Relaxed surfaces of NbPdB (Cmcm)

Miller indices refer to the conventional cell with roughly a = 3.4 Å, b = 14.3 Å, c = 3.2 Å. A slab's termination, or an adsorbate's site, needn't be the most stable one. Unless it was free, the lattice is the bulk crystal's, which may come from another functional.

A (010) slab (4 B, 4 Nb and 4 Pd atoms), relaxed in r2SCAN:
12
Lattice="3.1072 0 0 0 3.3864 0 0 0 27.5154" pbc="T T F"
Pd 2.33 0 7.308
Nb 0.777 1.693 8.902
B 2.33 0 9.773
B 0.777 0 10.61
Nb 2.33 1.693 11.472
Pd 0.777 0 13.006
Pd 2.33 1.693 14.509
Nb 0.777 0 16.044
B 2.33 1.693 16.905
B 0.777 1.693 17.742
Nb 2.33 0 18.613
Pd 0.777 1.693 20.208

A (010) slab with CO added as an adsorbate (16 B, 1 C, 16 Nb, 1 O and 16 Pd atoms), relaxed in r2SCAN with the first 32 atoms held:
50
Lattice="0 6.7728 0 -6.2144 -3.3864 0 0 0 27.5154" pbc="T T F"
Pd -3.884 0 6.058
Pd -0.777 0 6.058
Pd -3.884 3.386 6.058
Pd -0.777 3.386 6.058
Nb -5.438 -1.693 7.652
Nb -5.438 1.693 7.652
Nb -2.33 1.693 7.652
Nb -2.33 5.08 7.652
B -3.884 0 8.523
B -0.777 0 8.523
B -3.884 3.386 8.523
B -0.777 3.386 8.523
B -5.438 0 9.36
B -2.33 0 9.36
B -5.438 3.386 9.36
B -2.33 3.386 9.36
Nb -3.884 -1.693 10.222
Nb -3.884 1.693 10.222
Nb -0.777 1.693 10.222
Nb -0.777 5.08 10.222
Pd -5.438 0 11.756
Pd -2.33 0 11.756
Pd -5.438 3.386 11.756
Pd -2.33 3.386 11.756
Pd -3.884 -1.693 13.259
Pd -3.884 1.693 13.259
Pd -0.777 1.693 13.259
Pd -0.777 5.08 13.259
Nb -5.438 0 14.794
Nb -2.33 0 14.794
Nb -5.438 3.386 14.794
Nb -2.33 3.386 14.794
B -3.881 -1.695 15.649
B -3.881 1.695 15.649
B -0.773 1.679 15.656
B -0.773 5.094 15.656
B -5.434 -1.698 16.496
B -5.434 1.698 16.496
B -2.325 1.686 16.487
B -2.325 5.087 16.486
Nb -3.85 0 17.334
Nb -3.89 3.386 17.348
Nb -0.789 3.386 17.323
Nb -0.754 0 17.434
Pd -5.423 -1.496 18.993
Pd -5.424 1.498 18.995
Pd -2.383 1.79 18.955
Pd -2.382 4.984 18.955
C -0.274 -0.001 19.591
O -0.222 -0.001 20.773

A (010) slab with CO added as an adsorbate (16 B, 1 C, 16 Nb, 1 O and 16 Pd atoms), relaxed in r2SCAN with the first 32 atoms held:
50
Lattice="0 6.7728 0 -6.2144 -3.3864 0 0 0 27.5154" pbc="T T F"
Pd -3.884 0 6.058
Pd -0.777 0 6.058
Pd -3.884 3.386 6.058
Pd -0.777 3.386 6.058
Nb -5.438 -1.693 7.652
Nb -5.438 1.693 7.652
Nb -2.33 1.693 7.652
Nb -2.33 5.08 7.652
B -3.884 0 8.523
B -0.777 0 8.523
B -3.884 3.386 8.523
B -0.777 3.386 8.523
B -5.438 0 9.36
B -2.33 0 9.36
B -5.438 3.386 9.36
B -2.33 3.386 9.36
Nb -3.884 -1.693 10.222
Nb -3.884 1.693 10.222
Nb -0.777 1.693 10.222
Nb -0.777 5.08 10.222
Pd -5.438 0 11.756
Pd -2.33 0 11.756
Pd -5.438 3.386 11.756
Pd -2.33 3.386 11.756
Pd -3.884 -1.693 13.259
Pd -3.884 1.693 13.259
Pd -0.777 1.693 13.259
Pd -0.777 5.08 13.259
Nb -5.438 0 14.794
Nb -2.33 0 14.794
Nb -5.438 3.386 14.794
Nb -2.33 3.386 14.794
B -3.887 -1.693 15.65
B -3.881 1.693 15.649
B -0.777 5.08 15.625
B -0.777 1.694 15.669
B -5.442 -1.693 16.507
B -5.436 1.694 16.48
B -2.326 1.694 16.506
B -2.333 5.08 16.48
Nb -0.777 -0.035 17.341
Nb -0.776 3.425 17.34
Nb -3.884 0.001 17.36
Nb -3.884 3.386 17.361
Pd -5.595 -1.689 18.996
Pd -5.415 1.693 18.963
Pd -2.166 1.697 18.995
Pd -2.345 5.081 18.963
C -0.775 1.7 20.524
O -0.772 1.704 21.68
